Relaxed crystal structures

Ni4Sb3Te5 (R3), relaxed in r2SCAN:
{"group": "R3", "cell": {"a": 8.977, "c": 11.047}, "sites": [["Ni", "3a", 0, 0, 0], ["Ni", "9b", -0.0002, 0.4991, 1.0011], ["Sb", "9b", 0.0906, 0.414, 0.5444], ["Te", "3a", 0, 0, 0.3679], ["Te", "3a", 0, 0, 0.6361], ["Te", "9b", 0.0068, 0.754, 0.1247]]}

Y7Ni2Te2 (Imm2), relaxed in r2SCAN:
{"group": "Imm2", "cell": {"a": 3.87, "b": 15.629, "c": 9.712}, "sites": [["Y", "2a", 0, 0, 0], ["Y", "4d", 0, 0.1307, 0.4158], ["Y", "4d", 0, 0.3135, 0.6156], ["Y", "4d", 0, 0.3549, 0.271], ["Ni", "4d", 0, 0.2393, 0.9242], ["Te", "2a", 0, 0, 0.6629], ["Te", "2b", 0, 0.5, 0.7607]]}

InSb4Te7 (P-3m1), relaxed in r2SCAN:
{"group": "P-3m1", "cell": {"a": 4.309, "c": 24.904}, "sites": [["In", "1a", 0, 0, 0], ["Sb", "2d", "1/3", "2/3", 0.1538], ["Sb", "2d", "1/3", "2/3", 0.4201], ["Te", "1b", 0, 0, 0.5], ["Te", "2c", 0, 0, 0.222], ["Te", "2d", "1/3", "2/3", 0.6479], ["Te", "2d", "1/3", "2/3", 0.9263]]}

RbNi4Sb2 (R-3m), relaxed in r2SCAN:
{"group": "R-3m", "cell": {"a": 4.066, "c": 29.012}, "sites": [["Rb", "3a", 0, 0, 0], ["Ni", "6c", 0, 0, 0.1505], ["Ni", "6c", 0, 0, 0.4597], ["Sb", "6c", 0, 0, 0.238]]}

Sc5SbTe4 (Immm), relaxed in r2SCAN:
{"group": "Immm", "cell": {"a": 4.165, "b": 5.879, "c": 20.817}, "sites": [["Sc", "2a", 0, 0, 0], ["Sc", "4i", 0, 0, 0.2015], ["Sc", "4i", 0, 0, 0.4041], ["Sb", "2d", 0.5, 0, 0.5], ["Te", "4j", 0.5, 0, 0.101], ["Te", "4j", 0.5, 0, 0.3014]]}
